Relaxed structures from a DFT study of the aqueous cleavage of the Ge-Ge bond of Ge(GeH3)(OH)2-GeH3 (a cluster model of germanium) by HF with HCl; 3 further explicit waters, its parts already together

They can include metastable forms and fragments. Learned potentials proposed many of the starting structures.

The reactants' complex (1 Cl, 1 F, 3 Ge, 16 H and 5 O atoms, singlet), relaxed in B3LYP-D4 in a continuum of water:
26
pbc="F F F"
O -0.693 1.395 0.388
Ge 0.303 0.109 1.416
O 0.331 -1.302 0.257
Ge -1.253 -0.48 3.205
Ge 2.535 1.086 1.65
F -2.899 0.59 -0.104
Cl 0.533 1.927 -2.33
O -1.875 -1.405 -1.091
O -1.133 -0.51 -3.39
O 2.158 -0.69 -1.636
H -1.707 1.083 0.181
H 1.041 -1.166 -0.43
H -0.455 -1.193 4.307
H -2.328 -1.409 2.621
H -1.876 0.817 3.741
H 2.533 1.972 2.905
H 3.527 -0.076 1.808
H 2.853 1.914 0.397
H -2.391 -0.593 -0.683
H -0.269 1.618 -0.498
H -0.584 0.273 -3.141
H -1.004 -1.45 -0.556
H -1.597 -1.11 -2.033
H -0.527 -1.108 -3.856
H 3.013 -0.468 -1.236
H 1.765 0.177 -1.892

The products' complex (1 Cl, 1 F, 3 Ge, 16 H and 5 O atoms, singlet), relaxed in B3LYP-D4 in a continuum of water:
26
pbc="F F F"
O 0.407 0.433 -1.461
Ge 1.419 -0.687 -0.538
O 0.494 -1.055 0.982
Ge 2.309 -2.6 -1.764
Ge -2.682 -1.435 -1.219
F 2.74 0.363 0.121
Cl -0.292 3.385 -0.691
O -0.162 0.926 2.498
O -2.188 1.897 1.268
O 1.636 2.506 1.604
H 0.24 1.332 -1.083
H 0.808 -1.855 1.436
H 1.114 -3.235 -2.481
H 2.922 -3.527 -0.71
H 3.353 -2.042 -2.736
H -3.93 -2.314 -1.43
H -1.418 -2.263 -1.5
H -2.741 -0.231 -2.173
H -1.023 1.29 2.063
H -2.659 -0.94 0.237
H -2.624 1.178 0.78
H 1.107 2.91 0.872
H -1.696 2.412 0.58
H 0.58 1.597 2.23
H 2.214 1.864 1.148
H 0.072 0.09 1.967

An intermediate (1 Cl, 1 F, 3 Ge, 16 H and 5 O atoms, singlet), relaxed in B3LYP-D4 in a continuum of water:
26
pbc="F F F"
O 1.26 0.008 -0.97
Ge 0.946 1.523 0.054
O -1.06 0.414 0.535
Ge 1.461 1.163 2.417
Ge -0.431 3.23 -1.029
F 2.615 2.224 -0.461
Cl -2.943 0.01 -1.939
O -0.607 -3.481 -0.666
O -0.378 -1.452 -2.199
O -0.486 -2.049 1.658
H 0.392 -1.941 2.06
H -0.916 -0.485 0.914
H 0.216 1.421 3.282
H 1.925 -0.295 2.603
H 2.594 2.118 2.833
H -1.824 3.299 -0.385
H 0.286 4.584 -0.869
H -0.556 2.891 -2.526
H 2.086 0.124 -1.468
H -1.279 -0.981 -2.172
H 0.137 -4.1 -0.737
H -0.527 -3.068 0.23
H -0.464 -2.301 -1.619
H 0.296 -0.825 -1.706
H -1.677 0.297 -0.228
H -1.065 -2.327 2.387

An intermediate (1 Cl, 1 F, 3 Ge, 16 H and 5 O atoms, singlet), relaxed in B3LYP-D4 in a continuum of water:
26
pbc="F F F"
O -1.522 0.965 -0.293
Ge -0.248 1.739 0.759
O 1.356 1.282 0.085
Ge -0.457 1.411 3.173
Ge -1.019 -2.273 1.315
F -0.451 3.407 0.165
Cl 1.742 1.135 -3.027
O 2.183 -1.835 -2.061
O -1.182 0.804 -2.746
O 1.875 -1.263 0.434
H 1.992 -1.565 -0.541
H 1.435 1.344 -0.901
H -0.449 2.811 3.794
H -1.785 0.68 3.37
H 0.759 0.572 3.571
H -1.56 -2.393 2.803
H -2.239 -1.377 0.784
H -1.615 -3.649 0.789
H -1.352 0.879 -1.695
H 1.74 -0.26 0.37
H 2.036 -0.949 -2.47
H 1.471 -2.396 -2.407
H -0.181 0.942 -2.905
H -1.656 1.532 -3.191
H -1.809 0.094 0.065
H 0.936 -1.638 0.76

An intermediate (1 Cl, 1 F, 3 Ge, 16 H and 5 O atoms, singlet), relaxed in B3LYP-D4 in a continuum of water:
26
pbc="F F F"
O -0.483 -0.753 0.57
Ge -0.115 0.757 -0.515
O 1.85 0.775 1.047
Ge 1.618 0.07 -2.093
Ge -0.709 2.827 0.645
F -1.645 0.518 -1.567
Cl -2.057 -0.52 3.045
O 0.884 0.463 3.573
O -0.823 -2.937 -0.643
O -1.657 -1.828 -2.957
H -0.967 -1.778 -3.635
H 1.526 0.673 1.981
H 2.116 -1.315 -1.652
H 2.751 1.104 -2.032
H 1.005 0.011 -3.501
H -2.11 3.252 0.175
H 0.344 3.868 0.236
H -0.676 2.585 2.157
H -0.628 -1.672 0.094
H 2.322 1.622 1.03
H 0.025 -3.395 -0.754
H 1.342 -0.246 4.05
H -0.046 0.146 3.481
H -1.692 -0.927 -2.569
H -1.083 -0.66 1.389
H -1.092 -2.639 -1.554
